Relaxed crystal structures

Ra3Ga2O6 (I4/mmm), relaxed in r2SCAN:
{"group": "I4/mmm", "cell": {"a": 4.023, "c": 22.46}, "sites": [["Ra", "2a", 0, 0, 0], ["Ra", "4e", 0, 0, 0.182], ["Ga", "4e", 0, 0, 0.3947], ["O", "4e", 0, 0, 0.3116], ["O", "8g", 0, 0.5, 0.0881]]}

Mg3Ga2O6 (I4/mmm), relaxed in r2SCAN:
{"group": "I4/mmm", "cell": {"a": 3.674, "c": 17.487}, "sites": [["Mg", "2a", 0, 0, 0], ["Mg", "4e", 0, 0, 0.1848], ["Ga", "4e", 0, 0, 0.3985], ["O", "4e", 0, 0, 0.294], ["O", "8g", 0, 0.5, 0.0781]]}

Ba3Ga2O6 (I4/mmm), relaxed in r2SCAN:
{"group": "I4/mmm", "cell": {"a": 3.962, "c": 21.65}, "sites": [["Ba", "2a", 0, 0, 0], ["Ba", "4e", 0, 0, 0.182], ["Ga", "4e", 0, 0, 0.3947], ["O", "4e", 0, 0, 0.3084], ["O", "8g", 0, 0.5, 0.0873]]}

Ca3Ga2O6 (I4/mmm), relaxed in r2SCAN:
{"group": "I4/mmm", "cell": {"a": 3.766, "c": 18.958}, "sites": [["Ca", "2a", 0, 0, 0], ["Ca", "4e", 0, 0, 0.1821], ["Ga", "4e", 0, 0, 0.3977], ["O", "4e", 0, 0, 0.2999], ["O", "8g", 0, 0.5, 0.0818]]}

Ba3Ga2O6 (Ccce), relaxed in r2SCAN:
{"group": "Ccce", "origin": 1, "cell": {"a": 5.756, "b": 21.403, "c": 5.755}, "sites": [["Ba", "4a", 0, 0, 0], ["Ba", "8f", 0, 0.1812, 0], ["Ga", "8f", 0, 0.3928, 0], ["O", "8f", 0, 0.3058, 0], ["O", "16i", 0.2826, 0.086, 0.2175]]}

Ba3Ga2O6 (C2/c), relaxed in r2SCAN:
{"group": "C2/c", "cell": {"a": 21.176, "b": 6.024, "c": 5.793, "beta": 88.06}, "sites": [["Ba", "4e", 0, 0.2152, 0.25], ["Ba", "8f", 0.1809, 0.7973, 0.7579], ["Ga", "8f", 0.1101, 0.3208, 0.7814], ["O", "8f", 0.1973, 0.2869, 0.7507], ["O", "8f", 0.0828, 0.0712, 0.9223], ["O", "8f", 0.0876, 0.4537, 0.5056]]}
